Relaxed structures from a DFT study of interstitial H in amorphous In-Zn oxide (In:Zn = 1:3)

They can include metastable forms and reference structures, such as a clean host or a free molecule. Learned potentials proposed many of the starting structures, and made any amorphous part.

A periodic cell (HIn18O81Zn54, charge +1), relaxed in r2SCAN:
154
Lattice="12.4215 0 0 0 12.4215 0 0 0 12.4215" pbc="T T T"
In 9.264 1.129 0.054
Zn 7.331 4.199 0.104
O 3.223 7.249 0.155
Zn 4.758 11.171 0.215
O 10.437 6.576 0.278
Zn 1.298 7 0.251
O 1.698 4.688 0.541
O 5.936 0.37 0.626
Zn 0.976 2.538 0.624
Zn 10.566 4.557 0.577
In 3.841 5.123 0.551
O 0.941 10.212 0.578
O 10.241 11.793 0.556
O 0.147 0.69 0.746
O 5.389 9.245 0.773
In 4.413 1.756 0.931
In 1.876 12.058 1.428
O 8.136 10.709 1.549
O 2.498 1.715 1.647
O 11.783 3.387 1.602
O 5.004 3.613 1.625
O 8.775 4.316 1.564
O 7.783 7.148 1.602
Zn 11.051 7.5 1.813
O 0.491 6.925 1.948
Zn 6.236 5.976 1.966
In 3.965 8.293 1.958
In 7.084 9.05 2.042
O 3.775 11.296 2.044
O 8.702 1.232 2.077
Zn 7.201 12.374 2.103
Zn 11.598 1.298 2.288
Zn 10.042 10.949 2.291
O 4.378 6.279 2.441
Zn 0.581 9.454 2.369
In 0.661 4.892 2.458
O 11.048 9.293 2.61
Zn 8.82 5.858 2.801
Zn 8.446 2.962 2.916
O 2.318 8.698 3.106
O 1.124 11.22 3.286
Zn 5.05 3.092 3.432
O 2.405 4.258 3.451
O 10.397 6.598 3.485
Zn 4.462 12.305 3.536
O 10.763 12.314 3.502
Zn 2.185 2.271 3.56
O 5.691 8.652 3.637
O 7.134 5.753 3.839
O 8.35 9.054 3.837
O 0.364 1.716 3.869
O 6.424 11.976 3.855
O 6.867 2.53 3.997
O 3.933 1.621 4.104
Zn 3.833 5.557 4.132
Zn 2.624 10.371 4.142
Zn 9.349 0.78 4.341
O 12.388 4.648 4.488
In 10.247 8.503 4.534
H 8.071 9.736 4.473
Zn 0.096 12.289 4.52
O 9.613 2.76 4.585
Zn 1.689 7.778 4.718
Zn 11.579 2.912 4.788
Zn 5.827 10.282 4.809
Zn 6.777 4.251 4.988
In 7.069 7.527 5.033
O 4.819 4.211 5.083
Zn 11.42 6.143 5.148
O 4.117 11.099 5.111
Zn 6.618 0.972 5.226
O 12.229 8.026 5.153
Zn 1.734 4.516 5.356
O 2.635 6.341 5.591
Zn 4.021 2.577 5.924
O 9.05 7.152 5.89
O 2.059 9.369 5.908
O 8.419 0.465 6.025
O 10.35 10.003 5.986
O 7.121 9.627 6.138
O 2.209 2.97 6.288
In 0.014 9.762 6.408
O 0.319 11.842 6.365
O 5.666 6.926 6.556
O 5.417 1.485 6.745
O 11.256 2.474 6.732
In 9.176 2.775 6.735
O 7.367 3.86 6.763
Zn 3.425 10.434 6.773
Zn 3.715 7.436 6.951
In 8.765 10.925 6.95
O 11.738 5.91 7.052
Zn 11.595 0.654 7.346
Zn 6.477 5.45 7.565
Zn 1.105 6.023 7.74
In 9.639 6.478 7.782
O 4.521 9.136 7.793
Zn 11.661 4.043 7.86
In 6.492 8.488 8.006
Zn 1.736 2.551 8.083
Zn 4.392 0.597 8.258
In 6.543 2.462 8.278
O 9.793 4.411 8.265
O 10.236 11.896 8.271
O 2.444 7.115 8.45
O 3.172 11.55 8.356
O 7.633 6.772 8.522
O 0.312 9.794 8.466
Zn 1.258 11.751 8.566
O 0.537 1.147 8.655
O 8.564 2.111 8.692
O 0.939 4.301 8.713
O 7.894 9.993 8.759
O 3.422 2.137 8.991
O 5.892 4.312 9.105
O 6.064 0.668 9.349
O 10.427 7.533 9.365
Zn 1.027 8.317 9.44
Zn 4.027 10.108 9.46
Zn 11.294 10.682 9.452
Zn 9.305 0.538 9.585
Zn 6.88 11.335 9.827
Zn 9.163 8.849 9.95
Zn 4.265 3.653 9.966
O 5.47 7.482 10.035
In 9.423 3.61 10.214
Zn 6.643 5.9 10.302
In 3.438 7.134 10.414
O 2.606 9.13 10.362
O 0.377 11.651 10.501
Zn 12.358 1.217 10.575
O 5.397 10.51 10.745
Zn 2.972 1.321 10.758
O 10.462 1.699 10.784
In 1.069 4.543 10.819
O 3.241 5.058 10.767
Zn 11.126 6.537 10.836
O 0.719 6.832 10.802
O 10.442 9.973 10.971
O 8.183 12.201 11.04
O 1.362 2.449 11.135
O 11.251 4.522 11.074
O 8.339 5.301 11.075
Zn 6.423 1.274 11.242
Zn 1.912 10.616 11.321
O 4.665 2.31 11.383
Zn 6.058 8.753 11.4
O 7.997 8.704 11.549
O 7.912 2.576 11.633
O 3.059 12.133 11.867
Zn 8.869 10.549 12.071
Zn 8.568 6.943 12.226
Zn 11.806 11.128 12.193
O 5.907 5.525 12.406

A periodic cell (HIn18O81Zn54, charge +1), relaxed in HSE06:
154
Lattice="12.4215 0 0 0 12.4215 0 0 0 12.4215" pbc="T T T"
In 9.262 1.113 0.012
O 5.914 5.498 0.004
Zn 7.364 4.197 0.105
O 3.229 7.234 0.153
Zn 4.755 11.179 0.221
O 10.44 6.587 0.284
Zn 1.31 6.946 0.254
O 1.706 4.711 0.533
In 3.851 5.112 0.546
O 10.233 11.786 0.547
O 5.926 0.385 0.625
Zn 0.949 2.524 0.622
Zn 10.568 4.568 0.578
O 0.938 10.231 0.576
O 0.134 0.682 0.76
O 5.381 9.242 0.799
In 4.39 1.743 0.917
In 1.87 12.065 1.419
O 2.485 1.713 1.633
O 11.795 3.407 1.602
O 4.952 3.588 1.62
O 8.783 4.318 1.579
O 7.777 7.165 1.609
O 8.126 10.698 1.551
Zn 11.067 7.495 1.833
In 3.955 8.269 1.94
O 8.714 1.241 2.009
Zn 6.24 5.986 1.969
O 0.495 6.901 1.951
O 3.765 11.338 2.035
In 7.079 9.055 2.063
Zn 7.215 12.385 2.092
Zn 11.583 1.281 2.298
Zn 10.03 10.95 2.287
O 4.38 6.279 2.43
Zn 0.583 9.482 2.366
In 0.663 4.885 2.459
O 11.054 9.298 2.618
Zn 8.819 5.87 2.8
Zn 8.474 2.925 2.913
O 2.329 8.701 3.091
O 1.135 11.234 3.277
Zn 5.058 3.069 3.424
O 2.392 4.258 3.446
Zn 2.18 2.272 3.542
O 10.388 6.615 3.5
Zn 4.467 12.302 3.547
O 10.745 12.311 3.513
O 5.714 8.635 3.65
O 7.142 5.753 3.842
O 6.424 11.979 3.843
O 0.352 1.721 3.87
O 8.357 9.057 3.855
O 6.878 2.521 3.987
O 3.922 1.619 4.098
Zn 3.831 5.553 4.119
Zn 2.629 10.371 4.13
Zn 9.39 0.755 4.441
O 12.383 4.657 4.488
In 10.249 8.509 4.535
H 8.06 9.682 4.536
Zn 0.104 12.291 4.509
O 9.614 2.737 4.614
Zn 1.688 7.801 4.724
Zn 11.588 2.921 4.805
Zn 5.843 10.28 4.794
Zn 6.776 4.239 4.974
In 7.08 7.512 5.029
O 4.824 4.207 5.056
O 4.128 11.078 5.104
Zn 6.626 0.967 5.226
Zn 11.432 6.157 5.157
O 12.223 8.037 5.163
Zn 1.737 4.53 5.342
O 2.647 6.355 5.572
Zn 4.02 2.586 5.905
O 9.052 7.152 5.902
O 2.035 9.401 5.893
O 8.394 0.411 6.049
O 10.344 9.985 6.002
O 7.136 9.615 6.13
O 2.218 3 6.296
In 0.003 9.768 6.411
O 0.289 11.84 6.355
O 5.685 6.919 6.55
O 5.418 1.501 6.744
O 11.246 2.489 6.751
In 9.188 2.84 6.754
O 7.371 3.871 6.753
Zn 3.434 10.415 6.765
Zn 3.735 7.4 6.957
In 8.767 10.904 6.959
O 11.742 5.92 7.068
Zn 11.588 0.657 7.351
Zn 6.492 5.453 7.578
Zn 1.1 6.018 7.785
In 9.635 6.494 7.788
O 4.533 9.117 7.788
Zn 11.656 4.062 7.873
In 6.501 8.491 7.98
Zn 1.741 2.558 8.081
Zn 4.396 0.605 8.259
In 6.549 2.462 8.261
O 9.786 4.434 8.276
O 3.187 11.54 8.345
O 10.227 11.895 8.271
O 7.628 6.792 8.522
O 2.455 7.11 8.459
O 0.314 9.791 8.457
O 0.548 1.139 8.639
Zn 1.27 11.746 8.551
O 8.562 2.137 8.671
O 0.932 4.296 8.735
O 7.877 9.995 8.746
O 3.418 2.134 8.993
O 5.897 4.296 9.098
O 6.074 0.685 9.342
O 10.409 7.527 9.37
Zn 1.049 8.328 9.444
Zn 11.298 10.686 9.445
Zn 4.031 10.09 9.452
Zn 9.291 0.557 9.561
Zn 6.868 11.339 9.832
Zn 4.268 3.651 9.964
Zn 9.15 8.85 9.952
O 5.457 7.471 10.062
In 9.418 3.62 10.217
Zn 6.637 5.896 10.312
In 3.438 7.126 10.422
O 2.614 9.125 10.374
Zn 12.353 1.218 10.546
O 0.377 11.653 10.491
O 5.391 10.507 10.748
Zn 2.958 1.332 10.761
O 10.455 1.706 10.765
In 1.071 4.54 10.829
O 3.242 5.057 10.768
Zn 11.131 6.537 10.841
O 0.721 6.817 10.797
O 10.437 9.974 10.956
O 8.186 12.2 11.024
O 1.342 2.454 11.138
O 11.244 4.519 11.072
O 8.341 5.308 11.076
Zn 6.414 1.293 11.241
Zn 1.909 10.621 11.324
O 4.651 2.308 11.384
Zn 6.051 8.757 11.413
O 7.99 8.704 11.549
O 7.924 2.579 11.605
O 3.052 12.139 11.865
Zn 8.868 10.545 12.067
Zn 8.573 6.954 12.241
Zn 11.8 11.13 12.181

A periodic cell (HIn18O81Zn54, charge -1), relaxed in r2SCAN:
154
Lattice="12.4215 0 0 0 12.4215 0 0 0 12.4215" pbc="T T T"
In 9.239 1.133 0.036
Zn 7.234 4.092 0.068
O 3.241 7.359 0.167
Zn 1.305 7.754 0.161
Zn 4.725 11.097 0.267
O 10.373 6.291 0.403
O 1.915 4.615 0.548
In 3.902 5.227 0.508
O 0.89 9.895 0.507
O 5.858 0.299 0.613
Zn 10.739 4.245 0.618
O 10.191 11.802 0.592
Zn 1.138 2.553 0.67
O 0.181 0.623 0.776
O 5.445 9.256 0.837
In 4.455 1.795 0.947
O 9.93 2.543 1.399
In 1.866 12.02 1.469
O 7.676 7.042 1.598
O 8.1 10.637 1.557
O 2.564 1.644 1.691
O 5.032 3.632 1.655
O 12.209 3.563 1.688
O 0.502 7.105 1.813
Zn 10.988 7.404 1.822
O 7.914 4.376 1.895
H 8.188 1.056 1.988
Zn 6.321 5.646 2.128
In 4.059 8.281 2.068
O 3.714 11.221 2.113
Zn 7.133 12.257 2.083
Zn 11.504 1.53 2.166
In 7.128 8.94 2.176
Zn 9.973 10.919 2.321
In 0.895 5.137 2.414
O 4.479 6.235 2.426
Zn 0.544 9.313 2.443
O 10.978 9.252 2.56
Zn 8.498 2.764 2.829
Zn 8.761 5.855 2.885
O 2.344 8.633 3.166
O 1.062 11.121 3.261
O 10.639 12.389 3.422
Zn 2.158 2.322 3.546
Zn 5.113 3.031 3.453
O 2.477 4.297 3.502
O 10.372 6.552 3.505
Zn 4.411 12.29 3.589
O 5.573 8.657 3.676
O 0.335 1.732 3.815
O 6.364 11.959 3.844
O 8.24 8.945 3.927
O 6.921 2.447 4.027
O 3.901 1.628 4.125
O 7.157 5.843 4.081
Zn 2.631 10.343 4.134
Zn 3.936 5.56 4.16
Zn 0.015 12.307 4.381
O 0.017 4.748 4.476
In 10.143 8.532 4.5
Zn 9.455 0.674 4.631
O 9.635 2.686 4.605
Zn 11.608 3.001 4.728
Zn 1.68 7.79 4.819
Zn 5.916 10.26 4.803
Zn 6.863 4.199 4.965
O 4.888 4.174 5.091
O 12.19 8.072 5.105
O 4.13 11.055 5.132
Zn 6.619 0.919 5.239
Zn 11.391 6.188 5.194
In 7.135 7.628 5.165
Zn 1.744 4.559 5.375
O 2.712 6.36 5.591
Zn 4.02 2.592 5.931
O 2.006 9.416 5.931
O 9.167 7.151 6.006
O 10.324 10.032 5.961
O 8.348 0.366 6.122
O 0.235 11.89 6.239
O 7.006 9.599 6.322
O 2.23 3.037 6.35
In 12.386 9.818 6.373
O 5.676 6.918 6.649
O 5.395 1.459 6.746
O 11.303 2.499 6.721
In 9.231 2.842 6.769
O 7.392 3.823 6.774
Zn 3.439 10.402 6.786
Zn 3.744 7.406 6.986
In 8.706 10.804 6.971
O 11.78 5.903 7.095
Zn 11.593 0.648 7.332
Zn 6.499 5.408 7.558
Zn 1.124 5.987 7.818
Zn 11.709 4.029 7.9
In 9.677 6.465 7.879
O 4.47 9.112 7.851
Zn 1.736 2.542 8.126
In 6.445 8.43 8.143
Zn 4.374 0.575 8.248
In 6.558 2.406 8.266
O 9.838 4.389 8.309
O 10.224 11.859 8.259
O 3.144 11.534 8.375
O 2.423 7.145 8.46
O 0.269 9.831 8.452
O 7.643 6.699 8.589
Zn 1.241 11.719 8.633
O 0.533 1.112 8.66
O 8.578 2.088 8.674
O 0.959 4.285 8.796
O 7.928 9.906 8.846
O 3.416 2.099 9.019
O 5.88 4.244 9.069
O 6.061 0.594 9.323
Zn 0.961 8.322 9.421
O 10.468 7.461 9.494
Zn 4.008 10.111 9.497
Zn 11.248 10.69 9.486
Zn 9.282 0.497 9.563
Zn 6.878 11.264 9.844
Zn 4.266 3.644 9.982
O 5.482 7.524 10.043
Zn 9.187 8.778 10.032
In 9.438 3.562 10.244
Zn 6.621 5.834 10.306
In 3.441 7.177 10.415
O 2.545 9.143 10.36
Zn 12.357 1.23 10.61
O 0.331 11.647 10.551
O 10.45 1.657 10.726
O 3.238 5.107 10.666
Zn 2.963 1.287 10.79
O 5.39 10.462 10.774
In 1.131 4.593 10.916
O 0.693 6.927 10.86
Zn 11.137 6.447 10.986
O 10.452 9.953 11.026
O 8.179 12.144 11.036
O 11.334 4.439 11.093
O 8.352 5.199 11.093
Zn 6.38 1.179 11.222
O 1.377 2.433 11.159
Zn 1.863 10.628 11.332
O 4.648 2.269 11.379
Zn 6.09 8.714 11.492
O 7.827 2.495 11.569
O 8.032 8.604 11.606
O 3.029 12.077 11.904
Zn 8.849 10.508 12.107
O 5.838 5.429 12.152
Zn 8.525 6.79 12.295
Zn 11.779 11.094 12.268

A periodic cell (HIn18O81Zn54, charge -1), relaxed in HSE06:
154
Lattice="12.4215 0 0 0 12.4215 0 0 0 12.4215" pbc="T T T"
In 9.251 1.14 0.025
Zn 7.248 4.097 0.068
O 3.247 7.349 0.166
Zn 1.31 7.733 0.166
Zn 4.72 11.104 0.274
O 10.378 6.305 0.406
O 1.924 4.615 0.541
In 3.902 5.225 0.512
O 0.874 9.88 0.497
O 5.847 0.313 0.62
Zn 10.745 4.25 0.612
O 10.187 11.81 0.59
Zn 1.127 2.538 0.666
O 0.186 0.611 0.793
O 5.436 9.257 0.849
In 4.45 1.802 0.936
O 9.934 2.539 1.392
In 1.874 12.034 1.47
O 7.665 7.053 1.594
O 8.099 10.626 1.564
O 2.57 1.647 1.679
O 5.017 3.622 1.657
O 12.213 3.566 1.677
O 0.514 7.078 1.819
Zn 11.01 7.394 1.845
O 7.921 4.386 1.896
H 8.205 1.045 1.965
Zn 6.323 5.651 2.121
In 4.067 8.267 2.069
O 3.707 11.242 2.113
Zn 7.125 12.249 2.081
Zn 11.495 1.517 2.169
In 7.125 8.94 2.182
Zn 9.974 10.92 2.319
In 0.898 5.12 2.406
O 4.478 6.232 2.417
Zn 0.547 9.334 2.433
O 10.984 9.254 2.576
Zn 8.498 2.769 2.82
Zn 8.746 5.884 2.892
O 2.354 8.634 3.151
O 1.074 11.132 3.249
O 10.623 12.387 3.435
Zn 2.157 2.323 3.533
Zn 5.118 3.013 3.451
O 2.469 4.299 3.495
O 10.367 6.558 3.516
Zn 4.413 12.283 3.603
O 5.58 8.652 3.665
O 0.33 1.736 3.815
O 6.361 11.953 3.844
O 8.248 8.911 3.922
O 6.928 2.438 4.024
O 3.893 1.624 4.121
O 7.15 5.845 4.084
Zn 2.632 10.338 4.126
Zn 3.934 5.556 4.153
Zn 0.011 12.304 4.363
O 0.013 4.748 4.474
In 10.145 8.523 4.506
Zn 9.444 0.69 4.646
O 9.632 2.688 4.632
Zn 11.613 2.999 4.742
Zn 1.683 7.805 4.816
Zn 5.919 10.247 4.799
Zn 6.86 4.192 4.958
O 4.89 4.17 5.072
O 12.189 8.077 5.112
O 4.133 11.038 5.131
Zn 6.622 0.91 5.243
Zn 11.405 6.194 5.204
In 7.149 7.618 5.17
Zn 1.746 4.568 5.361
O 2.717 6.37 5.58
Zn 4.018 2.598 5.919
O 1.99 9.433 5.924
O 9.171 7.13 6.013
O 10.314 9.982 5.996
O 8.329 0.302 6.113
O 0.194 11.878 6.22
O 7.014 9.57 6.315
O 2.237 3.063 6.359
In 12.378 9.815 6.375
O 5.688 6.913 6.648
O 11.293 2.51 6.739
O 5.397 1.473 6.75
In 9.244 2.898 6.779
O 7.398 3.833 6.768
Zn 3.437 10.391 6.784
Zn 3.754 7.386 6.99
In 8.703 10.784 6.968
O 11.79 5.909 7.112
Zn 11.586 0.644 7.33
Zn 6.51 5.411 7.569
O 4.479 9.103 7.845
Zn 11.705 4.046 7.911
Zn 1.128 5.975 7.861
In 9.674 6.479 7.886
Zn 1.744 2.545 8.126
In 6.444 8.424 8.133
Zn 4.383 0.584 8.259
In 6.567 2.41 8.251
O 9.833 4.411 8.322
O 10.209 11.861 8.261
O 0.274 9.832 8.446
O 3.16 11.531 8.371
O 2.434 7.141 8.472
O 0.542 1.099 8.641
O 7.64 6.712 8.591
Zn 1.255 11.712 8.631
O 8.578 2.111 8.651
O 0.953 4.275 8.818
O 7.909 9.909 8.832
O 3.413 2.094 9.027
O 5.883 4.231 9.063
O 6.078 0.614 9.319
Zn 0.991 8.335 9.422
O 10.444 7.46 9.5
Zn 4.015 10.097 9.491
Zn 11.252 10.699 9.476
Zn 9.27 0.52 9.551
Zn 6.875 11.271 9.845
Zn 4.268 3.642 9.984
O 5.472 7.525 10.049
Zn 9.173 8.787 10.036
In 9.434 3.575 10.246
Zn 6.614 5.834 10.313
In 3.445 7.168 10.425
O 2.559 9.14 10.372
O 0.333 11.649 10.546
Zn 12.351 1.235 10.574
O 10.444 1.674 10.715
O 3.233 5.107 10.663
Zn 2.955 1.293 10.8
O 5.39 10.468 10.773
In 1.135 4.588 10.927
O 0.697 6.922 10.855
Zn 11.145 6.45 10.986
O 10.438 9.972 11.011
O 8.176 12.158 11.033
O 11.334 4.442 11.091
O 8.35 5.201 11.095
Zn 6.388 1.189 11.225
O 1.362 2.433 11.158
Zn 1.855 10.621 11.345
O 4.644 2.263 11.38
Zn 6.085 8.725 11.496
O 7.843 2.498 11.565
O 8.025 8.61 11.608
O 3.018 12.073 11.909
Zn 8.845 10.521 12.107
O 5.827 5.413 12.156
Zn 8.535 6.801 12.303
Zn 11.771 11.091 12.255

A periodic cell (HIn18O81Zn54, charge +1), relaxed in r2SCAN:
154
Lattice="12.4215 0 0 0 12.4215 0 0 0 12.4215" pbc="T T T"
In 9.283 1.066 0.069
Zn 7.323 4.173 0.11
O 3.21 7.313 0.167
Zn 1.263 7.651 0.21
O 10.363 6.545 0.327
Zn 4.784 11.16 0.255
O 0.88 9.727 0.435
O 10.326 11.745 0.495
O 1.77 4.49 0.596
Zn 10.543 4.528 0.644
In 3.784 5.204 0.553
O 5.94 0.373 0.656
Zn 1.064 2.529 0.652
O 0.245 0.681 0.8
O 5.446 9.265 0.804
In 4.554 1.891 0.997
In 1.966 12.114 1.447
O 7.637 7.021 1.535
O 11.79 3.372 1.641
O 8.743 4.308 1.597
O 8.161 10.684 1.553
O 2.632 1.725 1.676
O 5.146 3.73 1.745
O 0.512 6.916 1.85
Zn 11.081 7.436 1.828
Zn 6.18 5.79 1.994
In 4.021 8.321 2.008
O 8.713 1.196 2.093
In 7.144 8.981 2.09
O 3.786 11.249 2.084
Zn 7.207 12.33 2.115
Zn 11.638 1.345 2.291
Zn 10.037 11.005 2.25
In 0.708 4.922 2.427
O 4.353 6.278 2.448
Zn 0.599 9.45 2.4
O 11.058 9.321 2.484
Zn 8.765 5.923 2.795
Zn 8.444 2.95 2.933
O 2.316 8.684 3.108
O 1.152 11.209 3.221
Zn 5.061 3.077 3.528
O 2.415 4.258 3.487
O 10.357 6.613 3.528
O 10.784 12.314 3.478
Zn 2.21 2.288 3.571
O 5.583 8.697 3.615
Zn 4.452 12.302 3.578
O 8.259 8.805 3.84
O 0.399 1.723 3.889
O 7.13 5.764 3.913
O 6.418 12.015 3.864
O 6.889 2.535 4.052
Zn 2.656 10.35 4.136
O 3.932 1.62 4.178
Zn 3.842 5.551 4.155
Zn 9.342 0.764 4.303
In 10.213 8.636 4.324
O 12.387 4.687 4.471
Zn 0.121 12.283 4.467
O 9.628 2.733 4.587
Zn 1.679 7.786 4.73
Zn 11.586 2.939 4.771
Zn 5.933 10.308 4.784
Zn 6.794 4.261 5.044
In 6.962 7.612 4.99
O 12.182 8.078 5.049
O 4.15 11.062 5.119
O 4.824 4.22 5.152
Zn 11.44 6.204 5.155
Zn 6.604 0.98 5.261
Zn 1.713 4.522 5.375
O 2.634 6.351 5.582
O 2.014 9.387 5.902
O 8.425 0.446 6.01
Zn 3.996 2.602 6
O 9.04 7.237 6.135
O 10.229 9.754 6.122
O 7.041 9.594 6.241
O 0.197 11.786 6.286
O 2.197 3.027 6.39
H 9.226 8.158 6.42
In 12.379 9.722 6.407
O 5.668 6.912 6.57
O 11.265 2.427 6.715
In 9.174 2.669 6.741
O 5.407 1.489 6.78
O 7.415 3.849 6.806
Zn 3.431 10.401 6.767
In 8.685 10.894 6.933
Zn 3.688 7.403 6.962
O 11.7 5.873 7.064
Zn 11.598 0.609 7.347
Zn 6.458 5.43 7.576
Zn 1.055 5.973 7.815
O 4.465 9.085 7.816
Zn 11.69 3.956 7.851
In 9.644 6.311 7.98
In 6.445 8.442 8.058
Zn 1.715 2.522 8.173
O 10.195 11.858 8.249
Zn 4.377 0.581 8.287
In 6.539 2.451 8.312
O 9.835 4.283 8.332
O 3.162 11.526 8.356
O 2.4 7.091 8.454
O 0.286 9.791 8.461
O 7.619 6.719 8.583
O 0.526 1.067 8.681
O 8.547 2.048 8.707
Zn 1.261 11.684 8.655
O 0.899 4.274 8.799
O 7.875 9.95 8.793
O 3.414 2.107 9.048
O 5.843 4.29 9.1
O 6.053 0.642 9.374
O 10.434 7.487 9.441
Zn 0.99 8.303 9.43
Zn 11.241 10.66 9.426
Zn 4.02 10.092 9.468
Zn 9.297 0.488 9.596
Zn 6.865 11.301 9.839
Zn 9.107 8.78 9.944
Zn 4.232 3.653 10.005
O 5.445 7.486 10.04
In 9.444 3.544 10.281
Zn 6.575 5.845 10.34
O 2.576 9.123 10.345
In 3.405 7.137 10.418
O 0.34 11.574 10.562
Zn 12.368 1.137 10.651
Zn 2.98 1.313 10.836
O 10.467 1.647 10.798
O 3.194 5.07 10.773
O 0.708 6.889 10.85
O 5.375 10.499 10.765
In 1.049 4.559 10.916
Zn 11.151 6.537 10.945
O 10.402 9.901 10.938
O 1.35 2.415 11.135
O 8.323 5.241 11.067
O 8.177 12.16 11.062
O 11.253 4.507 11.153
Zn 6.434 1.234 11.253
O 4.676 2.306 11.418
Zn 6.034 8.732 11.434
Zn 1.909 10.592 11.355
O 7.978 8.668 11.563
O 7.922 2.526 11.672
O 3.038 12.075 11.905
Zn 8.845 10.502 12.07
Zn 8.513 6.885 12.211
Zn 11.763 10.778 12.161
O 5.832 5.435 12.295

A periodic cell (HIn18O81Zn54, charge +1), relaxed in HSE06:
154
Lattice="12.4215 0 0 0 12.4215 0 0 0 12.4215" pbc="T T T"
In 9.28 1.049 0.031
Zn 7.346 4.169 0.112
O 3.215 7.299 0.167
Zn 1.265 7.622 0.21
O 10.368 6.557 0.336
Zn 4.777 11.167 0.268
O 0.848 9.684 0.412
O 10.324 11.738 0.473
O 1.779 4.497 0.594
In 3.789 5.199 0.554
O 5.93 0.387 0.66
Zn 1.054 2.535 0.653
Zn 10.541 4.54 0.653
O 0.246 0.687 0.819
O 5.436 9.266 0.823
In 4.55 1.895 0.986
O 7.635 7.038 1.542
In 1.974 12.151 1.452
O 8.742 4.314 1.615
O 8.155 10.678 1.554
O 2.638 1.743 1.667
O 11.798 3.393 1.65
O 5.125 3.713 1.743
Zn 11.095 7.435 1.846
O 0.515 6.894 1.853
O 8.725 1.203 2.033
Zn 6.185 5.8 1.99
In 4.027 8.299 2.006
In 7.144 8.985 2.099
O 3.775 11.287 2.091
Zn 7.219 12.341 2.108
Zn 10.039 11.016 2.232
Zn 11.634 1.354 2.299
In 0.712 4.918 2.429
O 4.356 6.273 2.437
Zn 0.608 9.473 2.377
O 11.063 9.33 2.494
Zn 8.761 5.937 2.804
Zn 8.468 2.917 2.929
O 2.328 8.687 3.09
O 1.161 11.22 3.199
Zn 5.075 3.069 3.527
O 2.406 4.267 3.486
O 10.352 6.63 3.54
O 10.768 12.321 3.475
Zn 2.212 2.298 3.564
O 5.596 8.687 3.612
Zn 4.465 12.308 3.595
O 8.266 8.796 3.843
O 0.398 1.73 3.892
O 7.133 5.774 3.921
O 6.427 12.021 3.86
O 6.904 2.534 4.05
Zn 3.843 5.553 4.148
Zn 2.666 10.355 4.111
O 3.928 1.626 4.175
In 10.218 8.643 4.316
Zn 9.38 0.745 4.384
Zn 0.123 12.282 4.441
O 12.384 4.698 4.476
O 9.634 2.711 4.611
Zn 1.681 7.815 4.731
Zn 11.599 2.947 4.793
Zn 5.943 10.305 4.771
Zn 6.797 4.259 5.035
In 6.971 7.613 4.988
O 4.831 4.223 5.134
O 12.178 8.089 5.058
O 4.159 11.048 5.112
Zn 11.446 6.216 5.17
Zn 6.615 0.982 5.264
Zn 1.717 4.542 5.367
O 2.644 6.372 5.564
O 1.994 9.424 5.88
O 8.411 0.403 6.032
Zn 3.994 2.618 5.987
O 10.217 9.728 6.126
O 9.05 7.225 6.157
O 7.045 9.581 6.234
O 0.143 11.78 6.255
O 2.204 3.061 6.402
H 9.263 8.148 6.405
In 12.369 9.729 6.403
O 5.686 6.905 6.565
O 11.253 2.438 6.736
O 5.407 1.506 6.781
In 9.181 2.71 6.756
O 7.422 3.857 6.8
Zn 3.436 10.386 6.756
In 8.684 10.868 6.936
Zn 3.704 7.372 6.967
O 11.705 5.877 7.085
Zn 11.594 0.606 7.348
Zn 6.472 5.431 7.59
O 4.473 9.068 7.808
Zn 11.677 3.973 7.867
Zn 1.051 5.957 7.866
In 9.637 6.32 7.993
In 6.447 8.438 8.036
Zn 1.716 2.521 8.174
O 10.181 11.852 8.246
Zn 4.38 0.587 8.289
In 6.542 2.452 8.299
O 9.823 4.302 8.35
O 3.177 11.516 8.347
O 0.288 9.786 8.446
O 2.41 7.08 8.464
O 7.613 6.733 8.588
O 0.533 1.048 8.669
O 8.542 2.066 8.687
Zn 1.278 11.674 8.664
O 0.886 4.26 8.825
O 7.852 9.949 8.778
O 3.405 2.096 9.055
O 5.844 4.273 9.095
O 6.062 0.655 9.365
Zn 1.016 8.312 9.428
Zn 11.243 10.659 9.408
O 10.41 7.475 9.456
Zn 4.021 10.072 9.46
Zn 9.284 0.504 9.574
Zn 6.85 11.301 9.839
Zn 9.083 8.775 9.943
Zn 4.23 3.645 10.002
O 5.431 7.477 10.057
In 9.441 3.553 10.289
Zn 6.564 5.839 10.354
In 3.405 7.125 10.428
O 2.585 9.115 10.355
Zn 12.363 1.132 10.633
O 0.342 11.564 10.555
Zn 2.967 1.316 10.847
O 10.459 1.652 10.782
O 3.194 5.065 10.776
O 0.71 6.871 10.841
O 5.366 10.498 10.766
In 1.051 4.553 10.93
O 10.381 9.907 10.908
Zn 11.153 6.529 10.95
O 8.171 12.161 11.046
O 1.334 2.413 11.14
O 8.322 5.245 11.073
Zn 6.43 1.242 11.249
O 11.248 4.5 11.162
O 4.666 2.297 11.417
Zn 6.023 8.738 11.442
Zn 1.899 10.575 11.379
O 7.967 8.669 11.566
O 7.934 2.527 11.651
O 3.019 12.067 11.915
Zn 8.836 10.502 12.063
Zn 11.744 10.747 12.131
Zn 8.519 6.893 12.226
O 5.835 5.418 12.314
